Relaxed structures from a DFT study of these cases:
- C on O's site with added F near the interface of amorphous SiO2 on amorphous InGaZnO4 (model 2)
- C on O's site near the interface of amorphous SiO2 on amorphous InGaZnO4 (model 2)

They can include metastable forms and reference structures, such as a clean host or a free molecule. Learned potentials proposed many of the starting structures, and made any amorphous part.

A periodic cell (CGa20In20O149Si35Zn20, charge +3, net moment 1 μB), relaxed in HSE06:
245
Lattice="11 0 0 0 11 0 0 0 26.7144" pbc="T T T"
O 3.922 9.111 0.108
Zn 10.504 3.311 0.426
O 6.62 1.137 0.508
O 7.465 3.557 0.493
O 6.83 6.677 0.602
Zn 5.652 10.491 0.829
O 7.053 9.232 0.863
O 9.825 10.437 0.938
Zn 2.88 7.601 1.118
Ga 2.733 10.501 1.088
Zn 8.346 0.723 1.311
O 10.11 7.695 1.274
Zn 0.052 0.799 1.418
Zn 2.414 2.858 1.393
Zn 0.184 6.085 1.423
O 0.854 4.11 1.713
O 4.059 6.263 1.661
O 1.644 9.125 1.655
O 9.585 2.241 1.887
O 1.883 1.006 1.97
O 9.139 5.236 1.953
O 4.282 10.701 2.089
In 8.92 9.044 2.298
In 5.897 6.619 2.468
In 7.99 3.439 2.657
O 1.462 6.711 2.865
O 3.218 3.383 3.057
O 8.322 10.926 3.21
O 7.636 7.655 3.316
In 3.044 5.469 3.364
Ga 1.309 8.47 3.423
O 6.57 2.15 3.499
In 0.219 3.588 3.603
O 6.955 5.113 3.602
Ga 8.714 6.026 3.632
O 10.705 9.482 3.755
Ga 4.375 10.199 3.843
Zn 2.192 1.3 3.913
Zn 4.787 2.641 3.936
Zn 9.927 0.502 4.221
O 4.695 6.404 4.238
O 0.415 1.693 4.329
O 2.946 9.094 4.256
O 9.393 4.134 4.366
O 6.064 10.043 4.513
Ga 7.082 0.704 4.567
O 3.907 0.861 4.552
O 9.783 6.9 4.841
O 1.54 4.67 5.055
Zn 7.113 8.465 5.06
Ga 5.808 5.306 5.229
Ga 10.365 8.739 5.434
O 8.645 1.307 5.533
O 4.533 3.894 5.505
O 1.076 7.783 5.473
In 0.171 5.95 6.124
Ga 2.709 8.528 6.088
O 8.636 9.175 6.057
Ga 2.824 3.864 6.217
O 6.495 6.926 6.235
In 9.028 3.323 6.334
O 7.052 4.397 6.334
O 6.2 1.203 6.353
O 2.525 2.034 6.521
In 4.221 0.637 6.65
C 0.36 10.193 6.64
O 3.491 7 6.859
O 4.087 9.562 6.882
O 1.597 10.062 6.85
O 10.813 0.297 6.993
O 9.418 5.314 7.215
Zn 7.954 0.636 7.339
O 10.929 3.256 7.297
Zn 6.213 2.959 7.361
Ga 7.644 5.919 7.39
Zn 5.212 7.886 7.371
Ga 0.934 1.754 7.464
O 2.744 4.437 7.937
Ga 8.985 8.878 7.866
O 8.084 2.478 8.104
O 0.808 6.28 8.172
Ga 2.758 6.286 8.401
O 8.112 7.432 8.503
O 4.264 0.711 8.711
Zn 10.811 4.639 8.748
O 8.26 10.328 8.705
Zn 3.201 2.834 9.005
O 5.247 3.22 8.973
O 7.082 5.277 9.092
O 5.382 8.582 9.133
O 1.582 1.681 9.156
O 2.333 8.053 9.224
In 3.655 9.74 9.168
Ga 0.467 7.998 9.317
O 4.045 5.995 9.823
Ga 8.501 2.786 9.871
Ga 5.507 4.784 9.948
Ga 8.598 6.196 9.928
O 0.265 9.716 10.096
O 9.859 1.595 10.205
O 9.404 4.442 10.218
Zn 9.575 10.676 10.164
O 10.22 7.132 10.321
In 5.181 1.441 10.464
In 6.807 8.842 10.543
Ga 0.576 2.053 10.631
O 3.698 2.813 10.922
O 0.97 3.855 10.963
O 7.207 2.194 11.067
O 3.389 10.585 11.06
O 7.795 7.075 11.321
O 5.951 10.681 11.296
Ga 3.808 7.008 11.379
O 8.52 9.705 11.559
In 1.48 10.146 11.719
Ga 2.632 3.913 11.834
O 5.832 4.848 11.761
Zn 10.505 4.683 12.039
O 5.312 7.928 12.056
O 2.634 8.226 12.148
O 0.875 1.133 12.168
In 9.575 7.965 12.343
O 3.018 5.652 12.396
In 7.405 0.343 12.579
Zn 6.825 3.428 12.644
In 4.267 9.712 12.804
O 10.724 6.337 12.887
In 6.685 6.371 12.965
Zn 1.426 7.05 13.199
O 0.281 9.059 13.279
O 6.135 1.903 13.533
O 2.496 3.418 13.575
O 10.272 3.426 13.649
O 8.025 4.694 13.574
O 2.417 10.429 13.784
O 8.894 0.592 13.855
O 8.14 7.563 13.941
In 0.872 2.095 14.008
O 5.621 10.54 14.121
In 3.398 5.053 14.439
O 5.233 6.192 14.52
Si 1.098 9.836 14.486
Si 9.122 4.067 14.63
Si 5.585 1.027 14.795
O 0.126 0.06 14.961
O 2.116 6.539 15.085
O 4.122 1.535 15.243
Si 9.483 10.923 15.167
O 8.997 9.423 15.433
O 8.288 2.988 15.487
Si 8.136 8.072 15.481
O 3.982 8.252 15.637
O 9.835 5.016 15.744
O 1.615 2.395 15.841
Si 5.242 7.242 15.799
O 1.393 8.927 15.77
O 6.557 8.138 15.88
O 6.58 1.112 16.069
Si 2.477 7.78 16.084
Si 3.146 2.365 16.215
O 3.812 3.961 16.266
O 9.176 0.746 16.503
Si 7.969 1.805 16.535
O 8.782 7.161 16.616
O 4.948 6.246 17.04
Si 9.468 5.8 17.12
O 6.125 3.962 17.512
Si 4.726 4.703 17.463
O 2.504 7.466 17.642
O 3.25 1.838 17.715
O 8.457 4.957 18.045
O 7.965 2.333 18.052
O 10.697 6.194 18.091
O 0.833 0.709 18.433
Si 7.438 3.793 18.456
Si 2.107 1.673 18.838
O 3.98 4.576 18.858
Si 2.658 7.804 19.217
O 9.942 9.717 19.227
O 1.507 3.103 19.279
O 3.072 9.339 19.465
Si 10.936 10.971 19.57
Si 10.935 6.472 19.68
O 3.795 6.919 19.925
O 1.256 7.375 19.87
O 2.962 0.967 20.019
O 7.109 3.841 20.01
Si 3.883 5.357 20.281
O 10.021 1.047 20.386
O 0.092 5.031 20.419
O 9.768 7.356 20.377
Si 2.624 10.476 20.531
Si 1.269 3.942 20.636
Si 9.372 8.909 20.552
O 1.03 10.388 20.626
O 7.785 8.965 20.907
O 2.6 4.765 21.04
O 5.166 5.148 21.195
Si 6.566 4.405 21.409
Si 9.497 0.477 21.814
O 1.006 2.854 21.804
O 9.897 9.86 21.82
O 7.882 0.431 21.945
O 7.601 5.459 22.016
O 3.256 10.297 21.983
O 5.763 9.785 22.247
Si 7.355 9.894 22.185
O 6.337 3.164 22.411
Si 4.522 10.536 22.916
O 10.163 1.371 22.981
O 4.92 1.07 23.169
Si 0.546 2.181 23.172
O 9.78 4.855 23.329
O 9.046 7.262 23.303
Si 8.427 5.765 23.352
Si 5.557 2.467 23.601
O 7.925 9.529 23.676
O 1.563 1.17 23.964
O 4.279 3.36 24.124
O 0.537 3.343 24.304
O 1.084 5.902 24.263
Si 9.034 8.527 24.295
Si 10.903 4.804 24.447
O 4.143 9.904 24.353
O 7.598 5.438 24.681
O 10.462 9.085 24.744
O 3.316 7.388 24.82
O 6.55 2.326 24.891
Si 2.225 6.306 25.326
Si 4.253 8.628 25.295
O 5.802 8.179 25.373
Si 1.514 1.23 25.576
Si 3.732 3.536 25.607
O 8.396 7.945 25.72
O 2.986 4.94 25.818
O 10.299 4.883 25.995
O 2.671 2.353 26.123
O 1.844 10.766 26.194
O 0.176 1.7 26.346
Si 6.396 2.572 26.477
Si 6.975 8.056 26.456
In 8.313 5.421 26.575
O 1.461 6.985 26.598
In 0.093 8.947 26.646
O 4.915 3.255 26.702

A periodic cell (CGa20In20O149Si35Zn20, charge +3, net moment 1 μB), relaxed in HSE06:
245
Lattice="11 0 0 0 11 0 0 0 26.7144" pbc="T T T"
In 8.343 5.762 0.009
O 3.589 9.087 0.02
Zn 8.985 1.196 0.135
O 6.96 1.454 0.154
Zn 10.774 3.565 0.501
O 7.242 3.93 0.463
O 6.631 6.896 0.626
Zn 5.828 0.118 0.837
O 6.763 9.473 0.789
O 9.711 10.594 0.907
Zn 2.706 7.589 0.974
Ga 2.565 10.505 0.98
O 9.768 7.915 1.193
Zn 2.437 2.544 1.639
O 3.82 6.296 1.708
O 1.547 9.098 1.699
O 4.195 0.055 1.765
O 9.604 2.512 1.857
O 1.072 4.071 1.939
O 1.609 0.837 2.034
O 8.96 5.433 2.057
In 8.473 9.266 2.123
Zn 10.546 0.705 2.328
Zn 10.554 6.65 2.329
In 7.858 3.556 2.514
In 5.643 6.705 2.463
O 3.53 3.308 2.98
In 2.757 5.202 3.112
O 1.299 6.789 3.245
O 7.306 7.801 3.239
O 6.606 2.14 3.39
In 10.905 3.47 3.528
O 6.634 5.082 3.473
Ga 1.73 8.592 3.469
Ga 4.527 10.371 3.458
O 8.948 10.806 3.497
O 3.572 8.814 3.796
O 6.304 10.331 3.791
Ga 8.249 6.174 3.893
Zn 1.926 0.772 4.002
Zn 4.812 2.477 4.121
O 9.823 7.065 4.241
Ga 7.413 0.756 4.303
O 0.246 1.619 4.255
O 9.18 4.181 4.373
O 4.421 6.297 4.397
O 1.01 9.959 4.472
O 3.766 0.676 4.575
O 1.488 4.574 4.936
Zn 6.898 8.75 4.994
Zn 10.106 0.169 5.102
Ga 5.779 5.201 5.216
In 0.307 6.303 5.384
Ga 3.805 7.714 5.485
O 8.645 1.428 5.56
O 7.127 6.635 5.557
O 4.509 3.829 5.703
O 1.858 7.752 5.769
O 5.136 8.997 6.037
O 6.104 1.17 6.175
Ga 2.707 3.921 6.238
O 8.064 9.827 6.201
In 9.032 3.302 6.334
Ga 1.29 9.547 6.271
O 7.084 4.292 6.384
In 4.452 0.032 6.512
O 9.764 5.497 6.829
O 0.154 10.983 6.792
O 2.534 2.213 6.918
Ga 7.902 5.891 7.148
O 4.245 6.723 7.079
Zn 7.76 0.547 7.193
Zn 6.096 2.833 7.221
O 2.784 9.954 7.267
Ga 0.859 1.522 7.513
O 10.761 2.988 7.497
C 10.622 8.567 7.486
Zn 5.687 7.93 7.643
O 2.089 4.963 7.716
Ga 8.614 8.934 7.66
O 7.572 7.506 8.057
O 8.022 2.237 8.165
Zn 0.152 4.753 8.191
O 0.409 8.256 8.306
Ga 3.199 6.219 8.472
O 4.564 0.578 8.626
Zn 3.309 2.224 8.804
O 5.31 3.159 8.927
O 7.459 5.129 8.926
O 8.117 9.996 9.082
O 1.589 1.182 9.186
In 3.471 9.881 9.224
O 5.109 8.638 9.316
O 10.473 6.06 9.473
Ga 5.856 4.672 9.808
O 4.444 5.842 9.792
O 2.355 7.268 9.814
Ga 8.617 2.435 9.883
Ga 8.761 5.654 10.102
O 9.982 1.241 10.153
In 5.394 1.414 10.403
Ga 0.59 7.196 10.379
Zn 9.531 10.402 10.361
In 6.805 8.862 10.517
Ga 0.669 1.824 10.623
O 3.664 2.499 10.762
O 9.164 3.983 10.789
O 10.949 8.94 10.866
O 1.069 3.598 10.992
O 7.316 1.893 11.135
O 3.184 10.472 11.111
O 8.185 7.012 11.208
Ga 3.865 6.954 11.256
O 5.821 10.605 11.423
O 6.203 4.698 11.611
Ga 2.793 3.743 11.709
O 8.391 9.659 11.832
Zn 10.637 4.467 12.029
O 5.486 7.786 11.974
In 1.433 9.978 11.982
O 0.119 6.463 12.116
O 0.785 0.96 12.242
O 3.17 5.506 12.254
O 2.849 8.153 12.362
In 9.622 8.089 12.51
Zn 7.122 3.304 12.602
In 7.332 0.268 12.742
In 6.843 6.281 12.832
In 4.344 9.658 12.801
Zn 1.551 7.05 13.342
O 2.665 3.297 13.481
O 6.14 1.958 13.595
O 8.131 4.629 13.634
O 0.378 8.809 13.63
O 10.464 3.526 13.763
O 8.946 0.663 13.896
O 2.419 10.377 13.916
In 0.989 2.05 13.971
O 8.345 7.329 13.975
O 5.643 10.566 14.177
In 3.518 4.976 14.318
O 5.331 6.117 14.39
Si 9.225 4.059 14.708
Si 1.166 9.777 14.729
Si 5.583 1.071 14.845
O 2.19 6.451 15.117
O 0.143 10.991 15.081
Si 9.492 10.923 15.191
O 4.097 1.476 15.303
O 8.983 9.402 15.254
Si 8.212 8.017 15.453
O 8.463 2.935 15.559
O 4.07 8.127 15.604
Si 5.349 7.136 15.689
O 6.621 8.094 15.708
O 1.632 2.473 15.8
O 9.845 5.1 15.79
O 1.541 8.887 15.997
O 6.574 1.2 16.116
Si 3.152 2.399 16.221
O 3.912 3.942 16.197
Si 2.599 7.681 16.152
O 9.108 0.621 16.577
Si 8.003 1.791 16.599
O 8.84 7.254 16.694
O 5.195 6.137 16.94
Si 9.401 5.821 17.183
Si 4.699 4.698 17.481
O 3.17 1.95 17.742
O 2.693 7.371 17.702
O 5.94 3.819 17.925
O 8.248 4.994 17.931
O 8 2.354 18.096
O 10.589 6.112 18.216
O 0.73 0.788 18.386
Si 7.425 3.773 18.582
O 3.648 4.851 18.659
Si 1.983 1.768 18.822
Si 2.62 7.88 19.248
O 9.823 9.773 19.201
O 1.374 3.191 19.272
O 3.026 9.426 19.432
Si 10.832 0.026 19.521
Si 10.882 6.549 19.759
O 1.14 7.547 19.756
O 2.835 1.058 19.997
O 3.635 7.013 20.13
O 7.432 3.839 20.179
Si 3.81 5.422 20.179
O 9.935 1.124 20.323
O 9.696 7.431 20.427
O 0.932 10.419 20.549
Si 2.524 10.558 20.491
O 0.174 5.174 20.571
Si 9.267 8.987 20.552
Si 1.271 3.985 20.679
O 5.295 5.203 20.667
O 7.673 9.039 20.886
O 2.696 4.666 21.053
Si 6.513 4.447 21.363
Si 9.364 0.582 21.744
O 7.745 0.535 21.82
O 0.963 2.86 21.791
O 9.784 9.973 21.789
O 3.124 10.434 21.954
Si 7.203 10.012 22.121
O 5.886 3.257 22.239
O 7.315 5.522 22.216
O 5.611 9.897 22.188
O 9.991 1.501 22.913
Si 4.378 10.617 22.916
Si 0.404 2.253 23.157
O 4.834 1.111 23.292
O 8.835 7.404 23.325
O 9.577 4.975 23.356
Si 8.242 5.899 23.469
Si 5.289 2.617 23.561
O 7.764 9.711 23.625
O 1.333 1.213 24.005
O 3.942 3.361 24.134
O 0.398 3.453 24.231
O 0.923 5.977 24.176
Si 8.831 8.692 24.292
O 3.908 9.94 24.296
Si 10.741 4.895 24.435
O 6.425 2.767 24.724
O 3.205 7.356 24.705
O 10.249 9.262 24.739
O 7.522 5.652 24.864
Si 4.022 8.659 25.231
Si 2.039 6.373 25.264
O 5.588 8.291 25.314
Si 1.181 1.281 25.615
Si 3.45 3.538 25.648
O 8.161 8.191 25.723
O 2.741 4.977 25.839
O 10.214 4.959 25.995
O 10.779 1.841 26.214
O 2.371 2.369 26.211
O 1.496 10.805 26.207
Si 6.336 2.898 26.328
Si 6.718 8.236 26.43
O 1.286 7.174 26.459
O 4.734 3.199 26.632
In 10.962 9.063 26.623

A periodic cell (CGa20In20O149Si35Zn20, charge +2), relaxed in HSE06:
245
Lattice="11 0 0 0 11 0 0 0 26.7144" pbc="T T T"
O 3.862 8.989 0.093
Zn 10.551 3.286 0.38
O 7.486 3.6 0.5
O 6.691 1.175 0.61
O 6.878 6.753 0.621
O 7.088 9.296 0.895
O 9.901 10.401 0.914
Ga 2.828 10.405 1.044
Zn 2.913 7.497 1.063
O 10.08 7.602 1.141
Zn 8.473 0.712 1.312
Zn 5.81 10.623 1.307
Zn 0.134 0.768 1.422
Zn 2.443 2.847 1.362
Zn 0.22 6.045 1.392
O 1.6 9.093 1.503
O 4.096 6.173 1.649
O 0.883 4.091 1.699
O 9.645 2.242 1.818
O 1.997 0.953 1.884
O 9.174 5.185 1.961
In 8.956 9.006 2.247
O 4.258 10.405 2.26
In 5.914 6.635 2.464
In 8.027 3.379 2.646
O 1.506 6.682 2.83
O 3.259 3.345 3.022
Ga 1.289 8.464 3.222
O 8.481 10.948 3.235
O 7.707 7.622 3.321
In 3.094 5.432 3.377
O 6.613 2.107 3.505
In 0.233 3.583 3.603
O 6.953 5.091 3.581
Ga 8.705 5.956 3.614
O 10.653 9.23 3.642
Zn 2.278 1.265 3.803
Zn 4.824 2.6 3.947
Ga 4.363 10.063 4.15
O 0.498 1.664 4.219
O 4.715 6.482 4.226
O 2.705 9.107 4.227
O 6.221 10.036 4.342
Zn 10.023 0.441 4.422
O 9.361 3.983 4.357
Ga 7.17 0.677 4.563
O 3.937 0.858 4.57
O 9.873 6.656 4.799
O 1.572 4.662 5.049
Zn 7.165 8.477 5.064
Ga 5.84 5.349 5.208
Ga 10.304 8.463 5.282
O 4.549 3.971 5.383
O 8.665 1.25 5.653
O 0.933 7.772 5.81
O 0 10.424 6
Ga 2.606 8.572 6.063
O 8.749 8.99 6.09
Ga 2.901 3.917 6.2
O 6.499 6.938 6.223
O 4.294 9.563 6.165
In 0.202 5.84 6.272
O 6.191 1.198 6.383
In 9 3.314 6.378
O 7.03 4.406 6.358
In 4.213 0.62 6.695
O 2.674 2.14 6.654
C 0.873 10.876 6.772
O 3.435 7.149 6.921
O 1.901 10.181 7.092
Zn 5.177 8.017 7.236
O 10.937 3.236 7.293
O 9.372 5.297 7.29
Zn 7.847 0.594 7.42
Zn 6.21 2.965 7.389
Ga 7.602 5.947 7.434
Ga 0.996 1.753 7.452
O 2.917 4.555 7.886
Ga 9.223 8.792 7.925
O 8.056 2.46 8.145
O 0.819 6.124 8.278
Ga 2.714 6.364 8.443
O 8.032 7.482 8.544
O 4.237 0.525 8.732
O 8.252 10.241 8.707
Zn 10.803 4.58 8.871
Zn 3.155 2.978 8.999
O 5.217 3.172 8.997
O 5.274 8.676 9.025
O 7.033 5.266 9.118
O 1.579 1.804 9.191
O 2.193 8.096 9.236
Ga 0.271 8.154 9.199
In 3.503 9.703 9.381
Ga 8.448 2.8 9.911
O 3.999 6.027 9.866
Ga 8.568 6.231 9.941
Ga 5.451 4.78 9.962
O 9.832 1.624 10.218
O 0.271 9.806 10.233
Zn 9.571 10.703 10.165
O 9.342 4.452 10.272
In 6.885 8.927 10.284
O 10.198 7.139 10.368
In 5.068 1.405 10.476
Ga 0.547 2.065 10.667
O 3.671 2.886 10.926
O 0.913 3.88 11.003
O 7.157 2.196 11.093
O 3.366 10.686 11.203
O 5.951 10.659 11.228
O 7.72 7.15 11.288
Ga 3.763 7.001 11.436
O 8.51 9.738 11.543
O 5.776 4.871 11.779
Ga 2.574 3.927 11.871
In 1.437 10.185 11.853
Zn 10.447 4.733 12.056
O 5.244 7.93 12.085
O 0.853 1.19 12.229
O 2.595 8.257 12.17
In 9.539 7.987 12.312
O 2.938 5.67 12.439
In 7.378 0.347 12.533
Zn 6.774 3.452 12.648
In 6.637 6.435 12.931
In 4.254 9.68 12.86
O 10.657 6.357 12.956
Zn 1.356 7.094 13.224
O 0.255 9.04 13.394
O 6.113 1.908 13.534
O 2.466 3.437 13.619
O 7.975 4.729 13.58
O 10.217 3.441 13.667
O 8.841 0.593 13.86
O 8.102 7.597 13.938
O 2.39 10.415 13.879
In 0.822 2.141 14.06
O 5.609 10.547 14.135
In 3.361 5.09 14.46
O 5.202 6.213 14.534
Si 9.066 4.096 14.632
Si 1.065 9.84 14.585
Si 5.566 1.039 14.793
O 0.084 0.079 15.003
O 2.082 6.574 15.127
O 4.097 1.548 15.231
Si 9.437 10.941 15.173
O 8.226 3.028 15.501
Si 8.108 8.088 15.478
O 8.957 9.446 15.47
O 3.961 8.268 15.68
O 9.805 5.024 15.75
Si 5.222 7.253 15.815
O 1.598 2.415 15.885
O 6.535 8.15 15.901
O 1.374 8.958 15.89
O 6.536 1.141 16.088
Si 2.459 7.795 16.139
Si 3.14 2.379 16.216
O 3.81 3.973 16.275
O 9.136 0.781 16.503
Si 7.928 1.836 16.541
O 8.764 7.176 16.613
Si 9.451 5.819 17.118
O 4.946 6.254 17.06
Si 4.709 4.715 17.48
O 6.106 3.976 17.572
O 3.268 1.839 17.713
O 2.526 7.442 17.691
O 7.951 2.355 18.064
O 8.446 4.984 18.059
O 10.694 6.208 18.078
O 0.854 0.683 18.413
Si 7.439 3.815 18.484
Si 2.116 1.659 18.823
O 3.938 4.587 18.863
O 9.959 9.696 19.2
O 1.499 3.081 19.269
Si 2.668 7.781 19.265
O 3.09 9.314 19.513
Si 10.949 10.953 19.547
Si 10.93 6.461 19.671
O 1.253 7.354 19.895
O 2.971 0.956 20.007
O 7.159 3.864 20.049
O 3.794 6.896 19.997
O 10.03 1.035 20.348
Si 3.865 5.322 20.31
O 0.073 5.01 20.391
O 9.757 7.342 20.362
Si 9.366 8.897 20.52
Si 2.63 10.475 20.546
Si 1.245 3.917 20.624
O 1.034 10.381 20.619
O 7.775 8.961 20.859
O 2.571 4.736 21.053
O 5.139 5.051 21.218
Si 6.579 4.39 21.448
Si 9.488 0.468 21.77
O 0.968 2.83 21.784
O 9.886 9.852 21.783
O 7.869 0.434 21.86
O 3.247 10.336 22.006
O 7.543 5.499 22.075
Si 7.339 9.903 22.128
O 5.748 9.777 22.194
O 6.427 3.134 22.447
Si 4.536 10.528 22.922
O 10.147 1.337 22.957
O 4.984 1.048 23.186
Si 0.524 2.156 23.16
O 9.768 4.903 23.317
O 9.016 7.306 23.297
Si 8.414 5.807 23.386
Si 5.633 2.435 23.631
O 7.918 9.582 23.622
O 1.573 1.174 23.933
O 4.364 3.35 24.12
O 1.117 5.856 24.206
O 0.475 3.32 24.28
Si 9.021 8.589 24.267
O 4.162 9.884 24.347
Si 10.9 4.802 24.425
O 7.636 5.488 24.744
O 3.347 7.361 24.737
O 10.471 9.122 24.683
O 6.607 2.281 24.935
Si 2.262 6.28 25.259
Si 4.256 8.602 25.285
O 5.813 8.191 25.381
Si 1.576 1.21 25.552
Si 3.787 3.529 25.592
O 8.389 8.07 25.705
O 3.048 4.938 25.767
O 10.327 4.882 25.98
O 2.701 2.372 26.077
O 1.97 10.764 26.134
O 0.239 1.662 26.332
Si 6.442 2.575 26.516
O 1.488 6.936 26.532
Si 6.982 8.136 26.469
In 8.372 5.479 26.637
In 0.107 8.902 26.579
O 4.946 3.232 26.707

A periodic cell (CGa20In20O149Si35Zn20, charge +1, net moment 1 μB), relaxed in HSE06:
245
Lattice="11 0 0 0 11 0 0 0 26.7144" pbc="T T T"
In 10.986 9.135 0
O 3.586 9.176 0.043
O 6.998 1.453 0.157
Zn 9.044 1.281 0.266
O 7.257 3.934 0.421
Zn 10.645 3.766 0.663
O 6.764 6.889 0.689
Zn 5.881 0.105 0.832
O 6.837 9.467 0.854
Ga 2.577 10.584 1.041
O 9.748 10.65 0.993
Zn 2.726 7.676 1.064
O 9.791 7.984 1.259
O 4.24 0.171 1.727
Zn 2.374 2.572 1.662
O 3.949 6.401 1.673
O 9.284 5.188 1.751
O 1.591 9.177 1.784
O 9.577 2.492 1.974
O 1.062 4.085 2.025
O 1.624 0.875 2.123
In 8.539 9.32 2.245
Zn 10.552 6.618 2.3
Zn 10.557 0.747 2.474
In 7.893 3.664 2.505
In 5.747 6.815 2.533
O 3.697 3.415 2.693
In 2.835 5.23 2.987
O 1.407 6.86 3.129
O 6.65 2.271 3.433
O 7.403 7.866 3.4
Ga 4.593 10.5 3.427
O 6.812 5.205 3.518
Ga 1.86 8.686 3.593
O 8.974 10.883 3.594
In 10.893 3.543 3.674
O 3.744 8.899 3.672
O 6.372 10.465 3.75
Zn 4.785 2.551 3.985
Zn 1.888 0.768 4.12
O 9.942 6.981 4.196
O 0.22 1.661 4.316
Ga 8.295 6.229 4.305
O 4.551 6.383 4.342
Ga 7.429 0.891 4.371
O 3.787 0.785 4.517
O 9.226 4.351 4.604
O 1.018 9.999 4.602
O 1.589 4.572 4.82
Zn 6.964 8.954 5.028
Ga 5.745 5.196 5.217
In 0.676 6.419 5.175
Zn 10.061 0.214 5.25
Ga 3.997 7.815 5.427
O 4.418 3.872 5.464
O 2.139 7.874 5.527
O 8.605 1.502 5.686
O 7.117 6.659 5.748
O 5.199 9.148 6.037
Ga 2.733 3.944 6.226
O 8.243 9.795 6.225
O 6.106 1.114 6.259
O 6.904 4.27 6.404
In 4.31 0.211 6.525
Ga 1.123 9.531 6.478
In 8.925 3.356 6.559
O 2.57 2.188 6.788
O 0.099 0.124 6.909
O 4.434 6.769 7.031
O 10.787 6.986 6.965
O 2.734 10.083 7.246
Zn 7.744 0.458 7.324
Zn 6.024 2.775 7.298
O 10.876 3.184 7.343
Ga 7.441 5.824 7.437
C 10.811 8.262 7.356
Ga 0.877 1.661 7.46
O 2.075 5.126 7.553
Zn 5.791 8.109 7.613
Ga 8.879 8.871 7.673
O 9.093 5.094 7.865
Zn 0.124 4.954 8.186
O 7.619 7.605 8.214
O 7.855 2.258 8.252
Ga 3.189 6.395 8.31
O 4.776 3.57 8.468
O 4.516 0.608 8.713
Zn 3.331 2.32 8.791
O 8.203 10.086 8.961
O 2.26 7.839 9.106
O 1.586 1.475 9.185
O 6.902 5.304 9.177
In 3.456 9.726 9.163
Ga 0.41 7.832 9.33
O 5.184 8.632 9.342
O 10.639 6.208 9.663
Ga 8.729 5.644 9.779
Ga 5.382 4.553 9.906
O 4.014 5.864 9.89
Ga 8.441 2.478 9.964
O 9.885 1.363 10.225
Zn 9.571 10.485 10.275
In 6.966 8.726 10.399
Ga 0.577 1.923 10.626
O 0.048 9.147 10.605
In 5.087 1.072 10.671
O 9.061 4.062 10.701
O 3.965 2.815 10.789
O 7.112 1.857 11.146
O 1.046 3.636 11.101
O 8.176 6.961 11.083
O 3.352 10.578 11.069
Ga 3.969 6.877 11.413
O 5.925 10.389 11.52
O 5.872 4.683 11.725
O 8.51 9.608 11.737
Ga 2.764 3.776 11.753
In 1.531 10.002 11.859
Zn 10.511 4.57 11.963
O 5.515 7.708 12.053
O 0.87 0.969 12.18
O 2.838 8.157 12.171
In 9.691 7.967 12.348
O 3.054 5.543 12.382
Zn 6.852 3.262 12.606
O 10.881 6.329 12.565
In 7.419 0.192 12.708
In 6.911 6.206 12.753
In 4.412 9.525 12.846
Zn 1.542 6.933 13.184
O 0.433 8.884 13.442
O 2.74 3.224 13.501
O 6.136 1.797 13.629
O 8.047 4.532 13.593
O 10.378 3.4 13.697
O 2.522 10.327 13.841
O 8.99 0.6 13.882
In 0.978 2.064 13.925
O 8.304 7.366 13.887
O 5.681 10.415 14.247
In 3.556 4.929 14.352
O 5.38 6.046 14.4
Si 9.169 3.959 14.641
Si 1.222 9.748 14.597
Si 5.612 0.912 14.888
O 0.212 10.957 15.026
O 2.232 6.415 15.077
Si 9.564 10.867 15.167
O 4.134 1.356 15.347
O 9.034 9.359 15.286
Si 8.244 7.971 15.389
O 8.368 2.869 15.515
O 4.122 8.084 15.56
Si 5.392 7.074 15.676
O 1.655 2.39 15.776
O 9.823 4.954 15.758
O 6.67 8.02 15.762
O 1.568 8.846 15.873
Si 2.629 7.652 16.074
O 6.61 1.052 16.159
Si 3.171 2.31 16.203
O 3.932 3.857 16.197
O 9.198 0.609 16.544
Si 8.027 1.715 16.578
O 8.916 7.17 16.594
O 5.189 6.081 16.938
Si 9.409 5.735 17.119
Si 4.712 4.633 17.463
O 2.713 7.382 17.641
O 3.188 1.883 17.736
O 5.946 3.746 17.914
O 8.231 4.958 17.897
O 8.035 2.304 18.072
O 10.574 6.02 18.192
O 0.762 0.727 18.391
Si 7.439 3.718 18.549
O 3.666 4.793 18.647
Si 2.012 1.712 18.819
Si 2.626 7.849 19.19
O 9.85 9.726 19.216
O 1.408 3.141 19.257
O 3.043 9.388 19.422
Si 10.864 10.975 19.527
Si 10.896 6.494 19.715
O 1.138 7.512 19.675
O 2.861 1.01 20.005
O 7.439 3.791 20.148
O 3.623 6.973 20.086
Si 3.836 5.388 20.153
O 9.973 1.084 20.317
O 9.729 7.383 20.419
O 0.228 5.136 20.544
Si 2.554 10.508 20.498
O 5.332 5.216 20.636
Si 9.303 8.941 20.571
O 0.962 10.369 20.561
Si 1.314 3.936 20.664
O 7.712 8.998 20.916
O 2.742 4.615 21.041
Si 6.557 4.46 21.329
Si 9.405 0.559 21.745
O 7.786 0.51 21.811
O 1.01 2.796 21.763
O 9.82 9.946 21.799
O 3.163 10.37 21.958
O 7.415 5.547 22.114
Si 7.249 9.992 22.142
O 5.656 9.891 22.191
O 5.919 3.316 22.253
O 10.019 1.503 22.897
Si 4.42 10.617 22.912
O 4.837 1.141 23.195
Si 0.438 2.247 23.155
O 9.684 5.04 23.265
O 8.888 7.439 23.308
Si 8.32 5.917 23.393
Si 5.301 2.632 23.549
O 7.806 9.716 23.65
O 1.31 1.216 24.061
O 3.956 3.366 24.131
O 0.471 3.496 24.158
O 1.025 6.025 24.168
Si 8.881 8.697 24.32
O 4.007 9.974 24.32
Si 10.829 4.943 24.374
O 6.442 2.719 24.706
O 3.259 7.411 24.742
O 7.558 5.621 24.754
O 10.283 9.272 24.798
Si 2.098 6.421 25.306
Si 4.067 8.708 25.293
O 5.625 8.308 25.425
Si 1.151 1.364 25.677
Si 3.476 3.557 25.657
O 8.197 8.15 25.721
O 2.806 5.015 25.851
O 10.268 5.009 25.895
O 2.379 2.419 26.216
O 10.774 1.983 26.264
Si 6.36 2.875 26.316
O 1.467 10.89 26.284
O 1.34 7.21 26.5
Si 6.795 8.235 26.501
O 4.77 3.193 26.599
In 8.376 5.723 26.616
